Relaxed point defects in ZrSnO3 (R-3)

Each is one defect in a periodic cell, named by the atoms that it adds and removes. Nearby atoms may have rearranged, and its site needn't be the most stable one. Unless it was free, the lattice is the bulk crystal's, which may come from another functional.

One interstitial F atom (FO36Sn12Zr12, charge -1), loosely relaxed in r2SCAN+rVV10:
61
Lattice="-2.7123 -7.8297 6.7608 -8.1369 1.5659 6.7608 -8.1369 -1.5659 -6.7608" pbc="T T T"
O -9.877 -1.507 -4.441
Zr -8.141 -1.563 -3.331
O -11.721 -1.523 -2.253
O -6.307 -1.518 -2.31
O -8.959 -3.125 -2.204
Sn -5.356 -3.138 -1.224
Sn -10.849 -3.141 -1.144
Sn -10.873 -6.305 1.136
Sn -13.637 -1.58 1.126
Sn -2.756 -1.625 1.148
Sn -8.057 -1.556 1.188
O -9.939 -7.892 2.249
O -12.724 -6.267 2.239
O -7.268 -6.252 2.227
O -9.909 -4.691 2.198
O -12.676 -3.226 2.172
O -9.966 -1.567 2.198
O -12.638 0.067 2.17
O -15.389 -4.672 2.303
O -4.472 -4.69 2.331
O -7.192 -3.163 2.309
O -15.438 -1.574 2.296
O -4.595 -1.599 2.287
O -1.818 -3.137 2.394
O -7.21 0 2.375
Zr -10.869 -3.151 3.241
Zr -13.554 -7.844 3.346
Zr -8.138 -7.835 3.298
Zr -10.863 -0.013 3.293
Zr -13.58 -4.708 3.36
Zr -8.133 -4.706 3.355
Zr -2.712 -4.723 3.428
Zr -16.289 -3.13 3.414
Zr -5.418 -3.129 3.462
Zr -5.412 -0.055 3.474
O -11.797 -1.586 4.271
O -6.362 -7.891 4.416
O -8.997 -6.281 4.434
O -11.771 -4.65 4.403
O -9.136 -3.218 4.412
O -11.759 -7.83 4.484
O -14.395 -6.266 4.489
O -3.575 -6.298 4.545
O -17.183 -4.667 4.529
O -6.379 -4.706 4.483
O -14.472 -3.175 4.474
O -9.168 0.005 4.527
O -3.623 -3.212 4.553
O -6.083 -1.595 4.564
Sn -10.837 -6.214 5.545
Sn -16.232 -6.27 5.601
Sn -5.47 -6.325 5.584
Sn -8.492 -1.7 5.762
F -10.431 -2.089 6.561
Sn -13.499 -4.675 7.942
Sn -8.179 -4.734 7.991
O -12.592 -6.305 9.032
O -7.217 -6.318 9.071
O -9.997 -4.739 9.118
Zr -10.855 -6.316 10.241
O -9.059 -6.315 11.3

One interstitial F atom (FO36Sn12Zr12, atomic moments summing to 0.8 μB), loosely relaxed in r2SCAN+rVV10:
61
Lattice="-2.7123 -7.8297 6.7608 -8.1369 1.5659 6.7608 -8.1369 -1.5659 -6.7608" pbc="T T T"
O -9.89 -1.559 -4.479
Zr -8.112 -1.582 -3.324
O -11.741 -1.563 -2.282
O -6.309 -1.542 -2.314
O -8.967 -3.133 -2.208
Sn -5.347 -3.142 -1.226
Sn -10.844 -3.135 -1.115
Sn -10.873 -6.321 1.141
Sn -13.634 -1.604 1.131
Sn -8.06 -1.586 1.168
Sn -2.741 -1.611 1.343
O -12.727 -6.296 2.248
O -7.267 -6.259 2.25
O -9.91 -4.715 2.218
O -12.671 -3.248 2.179
O -9.961 -1.589 2.195
O -12.634 0.038 2.176
O -9.94 -7.915 2.251
O -15.392 -4.683 2.321
O -4.473 -4.675 2.344
O -7.199 -3.194 2.314
O -15.45 -1.599 2.297
O -4.59 -1.622 2.279
O -7.189 0.026 2.3
O -1.84 -3.123 2.419
Zr -8.128 -7.852 3.287
Zr -10.861 -3.162 3.25
Zr -10.849 -0.036 3.29
Zr -13.565 -7.848 3.368
Zr -13.569 -4.723 3.362
Zr -8.158 -4.721 3.382
Zr -16.271 -3.15 3.443
Zr -5.433 -0.03 3.448
Zr -2.728 -4.731 3.488
Zr -5.446 -3.17 3.471
O -11.788 -1.608 4.274
O -6.359 -7.929 4.423
O -8.996 -6.31 4.444
O -11.766 -4.669 4.411
O -9.13 -3.201 4.445
O -11.772 -7.868 4.473
O -14.402 -6.294 4.487
O -3.59 -6.316 4.535
O -17.193 -4.672 4.548
O -6.377 -4.723 4.509
O -14.467 -3.187 4.483
O -6.221 -1.589 4.5
O -9.097 -0.004 4.456
O -3.655 -3.193 4.568
Sn -10.838 -6.25 5.55
Sn -5.475 -6.371 5.584
Sn -16.244 -6.298 5.611
Sn -8.29 -1.619 5.653
F -10.414 -1.423 6.563
Sn -13.522 -4.656 7.937
Sn -8.171 -4.723 7.978
O -12.618 -6.302 9.015
O -7.213 -6.335 9.061
O -10.001 -4.693 9.102
Zr -10.859 -6.301 10.155
O -9.068 -6.318 11.265

One interstitial F atom (FO84Sn28Zr28, charge +1), relaxed in r2SCAN+rVV10:
141
Lattice="10.8492 9.3957 0 -2.7123 14.0935 0 2.7123 7.8297 13.5217" pbc="T T T"
Sn -0.003 3.131 1.121
Sn 2.702 7.82 1.114
Sn 8.159 7.801 1.1
Sn -0.05 12.521 1.097
Sn 5.43 12.528 1.093
Sn 2.705 17.232 1.113
Sn 8.152 17.256 1.102
O 0.928 4.734 2.236
O 3.629 6.215 2.227
O 0.849 7.843 2.234
O 6.287 7.834 2.217
O 3.656 9.444 2.218
O 9.067 9.426 2.226
O 0.908 10.917 2.213
O 8.97 12.538 2.234
O 0.921 14.125 2.212
O -1.805 15.609 2.235
O 3.639 15.597 2.216
O 9.051 15.62 2.227
O 0.85 17.234 2.228
O 6.287 17.237 2.221
O 3.651 18.825 2.229
O 9.069 18.835 2.231
O 6.347 20.305 2.229
O 8.977 21.93 2.23
O 6.303 10.987 2.319
O 3.65 12.535 2.309
O 6.317 14.057 2.322
Zr 2.708 4.696 3.35
Zr 5.414 6.237 3.309
Zr 0.021 6.27 3.319
Zr 5.436 9.34 3.314
Zr 2.661 10.945 3.264
Zr 8.17 10.925 3.284
Zr 2.655 14.107 3.305
Zr 8.172 14.132 3.329
Zr -0.022 15.676 3.309
Zr 5.432 15.708 3.275
Zr 8.132 20.356 3.326
Zr -0.023 9.387 3.367
Zr 5.422 18.81 3.365
Zr 8.149 23.477 3.372
O 1.78 6.23 4.436
O 4.563 7.822 4.418
O 1.796 9.445 4.417
O 7.206 9.446 4.421
O 9.906 10.928 4.429
O 1.863 12.517 4.407
O -0.914 14.135 4.431
O 9.923 14.138 4.432
O 1.778 15.619 4.413
O 7.189 15.616 4.423
O -0.863 17.216 4.436
O 4.56 17.209 4.418
O 9.982 17.212 4.435
O 1.789 18.83 4.433
O 7.213 18.829 4.437
O 4.482 20.327 4.43
O 9.917 20.328 4.432
O 7.267 21.914 4.436
O 4.461 10.881 4.512
O 7.319 12.518 4.527
O 4.471 14.179 4.515
Sn 5.414 12.526 4.995
Sn 2.717 7.836 5.545
Sn 0.018 12.527 5.545
Sn 2.707 17.214 5.543
Sn 10.844 12.529 5.553
Sn 8.124 17.215 5.553
Sn 5.412 21.931 5.551
F 5.392 12.53 6.917
Sn -0.001 18.79 7.93
Sn 5.421 18.78 7.946
Sn 10.848 18.808 7.942
Sn 8.121 23.49 7.943
Sn 5.42 9.432 7.958
Sn 2.737 14.078 7.961
Sn 8.094 14.079 7.96
O 9.043 12.477 9.049
O 0.86 14.097 9.045
O 11.703 14.096 9.02
O 9.054 15.695 9.033
O 0.921 17.185 9.027
O 11.766 17.188 9.017
O 3.566 18.795 9.032
O 8.99 18.799 9.031
O 0.924 20.397 9.023
O 6.347 20.391 9.034
O 3.628 21.889 9.039
O 9.053 21.884 9.031
O 9.062 25.091 9.025
O 3.562 9.418 9.052
O 0.932 10.998 9.051
O 6.344 10.975 9.111
O 3.608 12.506 9.115
O 6.298 14.11 9.114
O 3.649 15.693 9.062
O 6.332 17.179 9.053
O 6.277 23.503 9.05
Zr 2.703 7.833 10.109
Zr 10.841 15.661 10.13
Zr 2.706 17.227 10.123
Zr 8.132 17.224 10.118
Zr 2.705 20.361 10.141
Zr 8.131 20.359 10.148
Zr 5.417 21.923 10.119
Zr 10.843 21.925 10.122
Zr 10.845 25.056 10.142
Zr 8.131 26.621 10.11
Zr 2.705 10.963 10.193
Zr 5.419 12.529 10.153
Zr 5.418 15.661 10.199
Zr 5.42 25.056 10.191
O 9.994 14.092 11.23
O 1.777 15.709 11.245
O 12.631 15.7 11.223
O 9.918 17.187 11.23
O 1.841 18.791 11.231
O 7.274 18.79 11.238
O 4.49 20.4 11.238
O 9.916 20.398 11.24
O 1.768 21.882 11.235
O 7.202 21.885 11.239
O 9.982 23.489 11.236
O 9.913 26.59 11.227
O 1.837 9.375 11.251
O 4.49 11.005 11.282
O 1.75 12.485 11.276
O 7.203 12.488 11.28
O 4.562 14.092 11.285
O 7.217 15.727 11.274
O 4.479 17.205 11.262
O 4.576 23.468 11.271
O 7.226 25.099 11.254
Sn 2.689 14.1 12.346
Sn 8.15 14.105 12.335
Sn 5.424 18.808 12.33
Sn 10.832 18.786 12.327
Sn 2.706 23.471 12.34
Sn 8.138 23.483 12.329
Sn 10.837 28.192 12.316

One interstitial Li atom (LiO36Sn12Zr12, charge -1, atomic moments summing to 1.1 μB), loosely relaxed in r2SCAN+rVV10:
61
Lattice="-2.7123 -7.8297 6.7608 -8.1369 1.5659 6.7608 -8.1369 -1.5659 -6.7608" pbc="T T T"
O -9.952 -1.472 -4.512
Zr -8.149 -1.484 -3.41
O -6.335 -1.434 -2.368
O -8.948 -3.041 -2.299
O -11.719 -1.411 -2.173
Sn -10.75 -3.08 -1.162
Sn -5.453 -3.047 -1.228
Sn -10.868 -6.179 1.114
Sn -13.565 -1.484 1.115
Sn -8.055 -1.478 1.212
Sn -2.83 -1.484 1.188
O -9.94 -7.807 2.182
O -12.715 -6.208 2.218
O -7.279 -6.15 2.211
O -9.92 -4.573 2.238
O -15.314 -4.493 2.207
O -12.632 -3.087 2.197
O -15.419 -1.452 2.2
O -12.605 0.101 2.212
O -4.528 -4.568 2.322
O -7.189 -3.085 2.332
O -1.843 -3.066 2.308
O -9.977 -1.473 2.288
O -7.153 0.066 2.426
O -4.598 -1.477 2.455
Zr -8.133 -7.757 3.233
Zr -13.595 -7.762 3.295
Zr -13.599 -4.612 3.288
Zr -16.269 -3.054 3.25
Zr -10.869 -3.053 3.325
Zr -8.159 -4.625 3.372
Zr -2.707 -4.64 3.383
Zr -10.828 0.087 3.39
Zr -5.421 -3.083 3.486
Zr -5.44 0.032 3.692
O -11.8 -7.789 4.411
O -6.379 -7.757 4.403
O -14.492 -6.194 4.37
O -9.043 -6.231 4.38
O -17.163 -4.568 4.443
O -11.8 -4.569 4.407
O -14.488 -3.08 4.411
O -3.556 -6.197 4.494
O -6.405 -4.617 4.522
O -9.111 -3.128 4.481
O -11.728 -1.489 4.451
O -9.086 0.112 4.515
O -3.64 -3.113 4.558
O -6.319 -1.559 4.656
Sn -10.9 -6.18 5.539
Sn -5.449 -6.189 5.633
Sn -16.243 -6.099 5.601
Sn -8.266 -1.533 5.65
Sn -8.015 -7.207 7.055
Sn -13.515 -4.591 7.929
Li -8.172 -4.583 8.799
O -12.625 -6.228 9.029
O -7.276 -6.44 9.054
O -10.081 -4.622 9.056
Zr -10.839 -6.156 10.127
O -9.065 -6.16 11.328

One interstitial Li atom (LiO36Sn12Zr12, charge -3), loosely relaxed in r2SCAN+rVV10:
61
Lattice="-2.7123 -7.8297 6.7608 -8.1369 1.5659 6.7608 -8.1369 -1.5659 -6.7608" pbc="T T T"
O -9.963 -1.584 -4.392
Zr -8.189 -1.518 -3.296
O -11.866 -1.466 -2.262
O -9.059 -3.094 -2.173
O -6.416 -1.485 -2.195
Sn -10.946 -3.074 -1.133
Sn -5.416 -3.074 -1.134
Sn -10.861 -6.35 1.035
Sn -8.23 -1.618 1.136
Sn -2.735 -1.629 1.128
Sn -13.673 -1.504 1.204
O -7.226 0.027 2.106
O -10.072 -1.518 2.223
O -9.989 -7.868 2.333
O -12.693 -6.212 2.33
O -9.912 -4.484 2.327
O -15.331 -4.44 2.31
O -1.761 -3.201 2.331
O -12.703 -3.095 2.288
O -7.247 -3.141 2.266
O -4.604 -1.595 2.252
O -12.722 0.08 2.253
O -7.319 -6.199 2.366
O -4.618 -4.642 2.387
O -15.454 -1.502 2.376
Zr -5.418 0.051 3.199
Zr -13.608 -7.798 3.381
Zr -8.169 -7.794 3.445
Zr -2.786 -4.69 3.415
Zr -13.625 -4.647 3.354
Zr -8.22 -4.62 3.424
Zr -10.897 -3.066 3.36
Zr -10.913 0.079 3.397
Zr -16.301 -3.087 3.471
Zr -5.501 -3.071 3.454
O -9.047 0.105 4.321
O -14.504 -6.234 4.448
O -6.331 -1.437 4.445
O -6.512 -8.038 4.498
O -11.83 -7.826 4.549
O -3.39 -6.343 4.455
O -9.076 -6.204 4.513
O -17.236 -4.667 4.496
O -11.817 -4.585 4.506
O -3.684 -3.108 4.508
O -9.131 -3.043 4.509
O -11.749 -1.512 4.496
O -6.529 -4.385 4.6
O -14.499 -3.132 4.571
Sn -16.377 -6.322 5.508
Sn -8.169 -1.415 5.531
Sn -10.921 -6.179 5.603
Sn -4.252 -6.893 6.388
Sn -6.558 -5.285 6.637
Sn -13.674 -4.588 7.978
Li -8.559 -3.899 8.227
O -7.022 -6.485 8.891
O -10.239 -4.546 8.857
O -12.755 -6.241 8.963
Zr -10.854 -6.19 9.849
O -9.059 -6.211 10.974

One interstitial Li atom (LiO36Sn12Zr12, charge -2, atomic moments summing to 0.5 μB), loosely relaxed in r2SCAN+rVV10:
61
Lattice="-2.7123 -7.8297 6.7608 -8.1369 1.5659 6.7608 -8.1369 -1.5659 -6.7608" pbc="T T T"
O -9.907 -1.611 -4.333
Zr -8.152 -1.52 -3.21
O -11.88 -1.477 -2.24
O -6.331 -1.486 -2.157
O -9.066 -3.078 -2.096
Sn -11.001 -3.054 -1.105
Sn -5.309 -3.112 -1.14
Sn -8.162 -1.579 1.055
Sn -10.9 -6.375 1.18
Sn -2.688 -1.658 1.243
Sn -13.756 -1.521 1.212
O -10.062 -1.574 2.102
O -7.211 0.048 2.088
O -10.009 -4.666 2.178
O -7.24 -3.17 2.154
O -12.752 -3.13 2.235
O -7.295 -6.254 2.309
O -12.708 -6.248 2.327
O -4.601 -1.611 2.272
O -12.729 0.063 2.266
O -9.941 -7.883 2.379
O -4.626 -4.66 2.437
O -15.393 -4.416 2.376
O -1.752 -3.252 2.374
O -15.471 -1.519 2.454
Zr -10.937 -3.121 3.248
Zr -10.858 0.004 3.241
Zr -5.416 0.052 3.19
Zr -13.672 -4.672 3.345
Zr -8.221 -4.645 3.278
Zr -13.597 -7.837 3.383
Zr -5.53 -3.073 3.442
Zr -8.099 -7.806 3.487
Zr -2.824 -4.708 3.535
Zr -16.311 -3.092 3.595
O -9.16 -3.082 4.329
O -9.059 0.062 4.257
O -14.499 -6.26 4.445
O -11.814 -4.589 4.441
O -11.706 -1.554 4.392
O -6.382 -1.449 4.414
O -6.307 -7.994 4.485
O -3.497 -6.389 4.483
O -9.038 -6.205 4.452
O -6.649 -4.367 4.531
O -3.734 -3.093 4.535
O -11.809 -7.802 4.565
O -17.27 -4.661 4.609
O -14.477 -3.155 4.608
Sn -16.344 -6.367 5.525
Sn -8.22 -1.487 5.47
Sn -10.876 -6.135 5.592
Sn -4.884 -7.003 6.029
Sn -6.913 -5.047 6.659
Sn -13.613 -4.582 7.954
Li -8.823 -3.445 8.184
O -6.996 -6.518 8.89
O -12.714 -6.28 8.887
O -10.274 -4.5 8.93
Zr -10.839 -6.184 9.852
O -9.07 -6.221 10.987

One interstitial Li atom (LiO36Sn12Zr12, atomic moments summing to 0.5 μB), loosely relaxed in r2SCAN+rVV10:
61
Lattice="-2.7123 -7.8297 6.7608 -8.1369 1.5659 6.7608 -8.1369 -1.5659 -6.7608" pbc="T T T"
O -10.017 -1.6 -4.602
Zr -8.207 -1.653 -3.532
O -11.789 -1.584 -2.375
O -6.389 -1.649 -2.444
O -9.052 -3.183 -2.349
Sn -10.866 -3.169 -1.224
Sn -5.627 -3.242 -1.201
Sn -11.392 -0.401 0.516
Sn -10.867 -6.255 1.107
Sn -2.832 -1.671 1.148
Sn -8.168 -1.563 1.218
O -12.757 -6.312 2.147
Li -13.7 -1.636 2.071
O -9.969 -7.891 2.203
O -15.471 -4.778 2.218
O -9.965 -4.653 2.239
O -12.666 -3.265 2.224
O -15.626 -1.646 2.158
O -7.322 -6.272 2.299
O -1.937 -3.273 2.265
O -7.291 -3.188 2.303
O -4.676 -1.618 2.257
O -10.183 -1.442 2.251
O -12.512 0.089 2.3
O -4.581 -4.736 2.375
O -7.311 -0.002 2.356
Zr -13.62 -7.872 3.235
Zr -13.634 -4.738 3.233
Zr -16.364 -3.178 3.237
Zr -8.22 -7.853 3.321
Zr -10.979 -3.176 3.312
Zr -8.236 -4.719 3.42
Zr -5.503 -3.169 3.381
Zr -5.476 -0.045 3.408
Zr -2.791 -4.76 3.484
Zr -10.931 0.002 3.765
O -11.859 -7.932 4.355
O -14.462 -6.335 4.383
O -9.096 -6.315 4.436
O -11.865 -4.722 4.402
O -14.571 -3.221 4.354
O -9.159 -3.15 4.435
O -17.248 -4.704 4.483
O -6.461 -4.65 4.535
O -3.719 -3.192 4.508
O -11.851 -1.661 4.542
O -6.317 -1.603 4.523
O -6.515 -7.861 4.635
O -3.643 -6.309 4.607
O -9.089 -0.025 4.646
Sn -16.264 -6.282 5.531
Sn -11.007 -6.344 5.516
Sn -5.537 -6.219 5.677
Sn -8.133 -1.698 5.661
Sn -8.321 -4.792 7.923
Sn -13.582 -4.787 8.016
O -7.327 -6.378 8.985
O -10.129 -4.769 9.099
O -12.744 -6.361 9.261
Zr -10.921 -6.309 10.247
O -9.089 -6.338 11.276

One interstitial Mg atom (MgO36Sn12Zr12), loosely relaxed in r2SCAN+rVV10:
61
Lattice="-2.7123 -7.8297 6.7608 -8.1369 1.5659 6.7608 -8.1369 -1.5659 -6.7608" pbc="T T T"
O -10.078 -1.554 -4.324
Zr -8.218 -1.573 -3.362
O -6.322 -1.69 -2.396
O -9.01 -3.174 -2.275
O -11.961 -1.368 -2.038
Sn -5.474 -3.241 -1.162
Sn -10.802 -3.183 -1.085
Sn -13.416 -0.507 -0.345
Sn -10.809 -6.301 1.184
Sn -8.121 -1.638 1.201
Sn -2.725 -1.59 1.217
O -12.508 -3.265 2.145
O -12.722 -6.358 2.234
O -15.384 -4.712 2.223
O -15.614 -1.499 2.189
O -9.947 -7.866 2.323
O -9.854 -4.712 2.281
O -1.874 -3.261 2.268
O -7.175 -3.228 2.338
O -9.934 -1.57 2.308
O -4.541 -1.632 2.328
O -7.238 0.019 2.268
O -12.599 0.097 2.306
O -7.205 -6.3 2.379
O -4.452 -4.719 2.4
Mg -13.612 -1.622 2.49
Zr -13.517 -4.705 3.17
Zr -16.334 -3.12 3.206
Zr -10.817 -3.183 3.321
Zr -5.479 -0.08 3.295
Zr -8.134 -7.841 3.408
Zr -10.863 -0.027 3.412
Zr -13.631 -7.774 3.512
Zr -8.115 -4.737 3.464
Zr -5.403 -3.204 3.465
Zr -2.683 -4.77 3.564
O -14.386 -2.989 4.119
O -11.869 -1.641 4.344
O -11.778 -4.679 4.411
O -11.819 -7.878 4.545
O -9 -6.302 4.543
O -14.293 -6.099 4.525
O -17.158 -4.547 4.498
O -9.075 -3.215 4.514
O -6.28 -1.638 4.487
O -6.382 -7.937 4.578
O -3.574 -6.328 4.625
O -6.339 -4.697 4.583
O -3.622 -3.183 4.581
O -9.12 -0.047 4.581
Sn -10.905 -6.219 5.599
Sn -8.1 -1.622 5.645
Sn -5.47 -6.342 5.685
Sn -15.793 -5.376 5.984
Sn -8.24 -4.766 7.987
Sn -13.444 -4.716 8.031
O -7.268 -6.3 9.135
O -12.615 -6.351 9.154
O -9.978 -4.773 9.222
Zr -10.866 -6.341 10.299
O -9.2 -6.692 11.414

One interstitial Mg atom (MgO36Sn12Zr12, charge +1, atomic moments summing to 0.6 μB), loosely relaxed in r2SCAN+rVV10:
61
Lattice="-2.7123 -7.8297 6.7608 -8.1369 1.5659 6.7608 -8.1369 -1.5659 -6.7608" pbc="T T T"
O -10.067 -1.58 -4.33
Zr -8.206 -1.569 -3.364
O -6.296 -1.697 -2.415
O -8.991 -3.169 -2.262
O -11.982 -1.386 -2.051
Sn -10.766 -3.2 -1.091
Sn -5.444 -3.201 -1.12
Sn -13.402 -0.734 -0.428
Sn -10.827 -6.291 1.189
Sn -8.132 -1.65 1.191
Sn -2.706 -1.622 1.21
O -12.559 -3.242 2.17
O -15.561 -1.516 2.218
O -7.256 0.025 2.244
O -9.958 -7.858 2.324
O -12.731 -6.35 2.253
O -15.381 -4.714 2.26
O -9.863 -4.691 2.281
O -1.851 -3.265 2.297
O -9.952 -1.563 2.287
O -4.538 -1.65 2.308
O -12.605 0.126 2.263
O -7.231 -6.261 2.363
O -4.441 -4.718 2.428
O -7.173 -3.213 2.358
Mg -13.587 -1.58 2.65
Zr -13.515 -4.698 3.207
Zr -16.309 -3.116 3.231
Zr -5.483 -0.088 3.21
Zr -10.83 -3.17 3.307
Zr -8.134 -7.821 3.386
Zr -10.866 0.002 3.365
Zr -13.62 -7.8 3.476
Zr -8.126 -4.715 3.483
Zr -5.403 -3.197 3.494
Zr -2.672 -4.765 3.577
O -14.401 -3.028 4.232
O -11.904 -1.605 4.304
O -11.778 -4.671 4.417
O -11.824 -7.884 4.535
O -6.379 -7.917 4.543
O -9.01 -6.296 4.537
O -14.331 -6.146 4.535
O -9.099 -3.186 4.513
O -6.259 -1.603 4.498
O -9.128 -0.035 4.542
O -3.563 -6.327 4.63
O -6.348 -4.688 4.594
O -17.131 -4.548 4.564
O -3.608 -3.178 4.587
Sn -10.903 -6.225 5.6
Sn -8.123 -1.607 5.623
Sn -5.472 -6.348 5.687
Sn -15.831 -5.545 5.917
Sn -8.233 -4.737 7.978
Sn -13.481 -4.676 8.057
O -12.617 -6.302 9.118
O -7.257 -6.307 9.1
O -9.952 -4.759 9.242
Zr -10.869 -6.325 10.287
O -9.176 -6.685 11.389

One interstitial Mg atom (MgO84Sn28Zr28, charge +2), relaxed in r2SCAN+rVV10:
141
Lattice="10.8492 9.3957 0 -2.7123 14.0935 0 2.7123 7.8297 13.5217" pbc="T T T"
Sn 0.031 3.11 1.14
Sn 2.701 7.787 1.138
Sn 8.178 7.783 1.137
Sn -0.038 12.496 1.136
Sn 5.434 12.51 1.084
Sn 2.705 17.23 1.138
Sn 8.151 17.248 1.139
O 0.942 4.722 2.248
O 3.642 6.191 2.243
O 0.856 7.819 2.245
O 6.306 7.799 2.223
O 3.652 9.407 2.197
O 9.09 9.4 2.225
O 0.909 10.894 2.22
O 6.355 10.901 2.188
O 3.579 12.513 2.189
O 9.006 12.52 2.203
O 0.914 14.105 2.225
O 6.362 14.111 2.192
O -1.784 15.589 2.247
O 3.634 15.599 2.199
O 9.071 15.621 2.228
O 0.854 17.213 2.246
O 6.293 17.231 2.225
O 3.656 18.813 2.243
O 9.074 18.821 2.256
O 6.363 20.289 2.255
O 8.99 21.905 2.259
Zr 0.014 6.249 3.339
Zr 5.429 6.235 3.333
Zr 5.444 9.357 3.285
Zr 2.701 10.937 3.255
Zr 8.156 10.93 3.26
Zr 2.695 14.072 3.287
Zr 8.153 14.096 3.292
Zr -0.002 15.644 3.337
Zr 5.434 15.657 3.26
Zr 2.718 4.677 3.369
Zr -0.001 9.374 3.374
Zr 5.43 18.78 3.374
Zr 8.142 20.338 3.361
Zr 8.149 23.467 3.379
O 4.581 7.825 4.42
O 1.814 9.432 4.421
O 7.21 9.443 4.408
O 4.511 10.919 4.377
O 9.903 10.916 4.424
O 1.886 12.498 4.406
O 7.265 12.504 4.382
O 4.515 14.098 4.38
O 9.911 14.117 4.428
O 1.8 15.585 4.422
O 7.194 15.584 4.409
O 4.572 17.179 4.422
O 1.792 6.218 4.452
O -0.913 14.116 4.457
O -0.863 17.198 4.454
O 9.994 17.199 4.454
O 1.803 18.807 4.452
O 7.219 18.804 4.46
O 4.496 20.306 4.451
O 9.934 20.308 4.458
O 7.271 21.904 4.46
Sn 5.429 12.506 5.271
Sn 2.736 7.833 5.526
Sn 0.046 12.51 5.533
Sn 10.83 12.513 5.529
Sn 2.728 17.183 5.526
Sn 8.125 17.174 5.533
Sn 5.406 21.936 5.533
Sn 0.001 18.79 7.934
Sn 5.414 18.777 7.942
Sn 10.856 18.799 7.935
Sn 8.118 23.499 7.938
Sn 5.429 9.341 7.994
Mg 5.419 12.529 7.972
Sn 2.66 14.122 7.995
Sn 8.172 14.124 7.992
O 0.985 11.026 9.037
O 0.849 14.118 9.037
O 11.694 14.101 9.038
O 9.078 15.694 9.034
O 6.333 17.12 9.042
O 0.923 17.175 9.045
O 11.781 17.198 9.046
O 8.989 18.79 9.036
O 0.935 20.402 9.043
O 6.342 20.399 9.042
O 3.62 21.867 9.038
O 9.06 21.886 9.035
O 6.226 23.533 9.041
O 3.615 9.416 9.085
O 6.272 11.163 9.126
O 3.809 12.474 9.123
O 9.018 12.519 9.085
O 6.174 13.952 9.125
O 3.627 15.651 9.095
O 3.573 18.779 9.061
O 9.045 25.096 9.053
Zr 2.719 7.826 10.14
Zr 8.132 17.23 10.131
Zr 8.132 20.358 10.141
Zr 5.422 21.923 10.135
Zr 10.84 21.923 10.128
Zr 8.13 26.635 10.141
Zr 2.713 10.961 10.174
Zr 5.416 15.658 10.183
Zr 10.868 15.673 10.155
Zr 2.696 17.22 10.154
Zr 2.706 20.332 10.167
Zr 5.418 25.062 10.179
Zr 10.821 25.071 10.163
Zr 5.419 12.529 10.728
O 1.854 9.4 11.236
O 1.804 12.521 11.221
O 7.224 15.661 11.225
O 12.643 15.711 11.246
O 4.494 17.181 11.248
O 9.9 17.177 11.248
O 7.267 18.78 11.224
O 9.933 20.397 11.222
O 7.2 21.899 11.224
O 4.518 23.496 11.223
O 7.199 25.1 11.241
O 9.9 26.593 11.249
O 10.018 14.108 11.261
O 1.752 15.72 11.271
O 1.845 18.777 11.255
O 4.493 20.422 11.258
O 1.773 21.854 11.266
O 10.004 23.478 11.251
O 4.453 10.945 11.456
O 7.274 12.485 11.456
O 4.529 14.156 11.458
Sn 10.845 18.788 12.345
Sn 8.137 23.491 12.347
Sn 2.548 14.136 12.443
Sn 8.253 14.206 12.439
Sn 5.421 18.798 12.351
Sn 2.743 23.334 12.442
Sn 10.837 28.191 12.365

One interstitial B atom (BO36Sn12Zr12, charge +3), loosely relaxed in r2SCAN+rVV10:
61
Lattice="-2.7123 -7.8297 6.7608 -8.1369 1.5659 6.7608 -8.1369 -1.5659 -6.7608" pbc="T T T"
O -9.894 -1.589 -4.538
Zr -8.149 -1.622 -3.531
O -6.113 -1.857 -2.414
O -8.874 -3.132 -2.294
O -11.717 -1.563 -2.284
Sn -10.744 -3.123 -1.171
Sn -5.792 -3.528 -0.809
Sn -13.703 -1.797 0.951
Sn -10.881 -6.272 1.116
Sn -2.767 -1.637 1.155
Sn -8.104 -1.484 1.191
O -9.869 -7.916 2.201
O -7.274 -6.16 2.201
O -9.936 -4.624 2.248
O -12.713 -3.214 2.181
O -15.405 -1.655 2.187
O -12.686 -6.292 2.265
O -15.346 -4.7 2.253
O -4.493 -4.639 2.318
O -1.82 -3.18 2.313
O -7.212 -3.116 2.3
O -4.591 -1.578 2.282
O -10.035 -1.505 2.267
O -7.206 0.056 2.345
O -12.775 -0.211 2.493
Zr -8.135 -7.589 3.243
Zr -10.916 -3.157 3.211
Zr -16.3 -3.194 3.336
Zr -13.534 -7.873 3.367
Zr -13.585 -4.766 3.36
Zr -8.155 -4.544 3.42
Zr -5.402 -3.114 3.438
Zr -5.381 -0.014 3.411
Zr -10.662 0.122 3.374
Zr -2.726 -4.688 3.457
B -13.115 -0.757 3.73
O -11.676 -7.927 4.39
O -6.395 -7.863 4.378
O -9.013 -6.255 4.423
O -11.788 -4.591 4.432
O -9.184 -3.086 4.442
O -12.172 -1.515 4.38
O -14.346 -6.32 4.497
O -3.597 -6.283 4.504
O -17.19 -4.688 4.498
O -6.403 -4.639 4.496
O -14.561 -3.305 4.541
O -3.635 -3.156 4.532
O -6.281 -1.564 4.527
O -9.066 0.062 4.536
Sn -10.908 -6.254 5.533
Sn -5.466 -6.276 5.589
Sn -16.192 -6.245 5.616
Sn -8.136 -1.589 5.608
Sn -8.145 -4.746 7.925
Sn -13.457 -4.627 7.941
O -12.597 -6.288 9.018
O -7.192 -6.325 9.061
O -9.995 -4.679 9.066
Zr -10.729 -6.2 10.203
O -9.011 -6.296 11.297
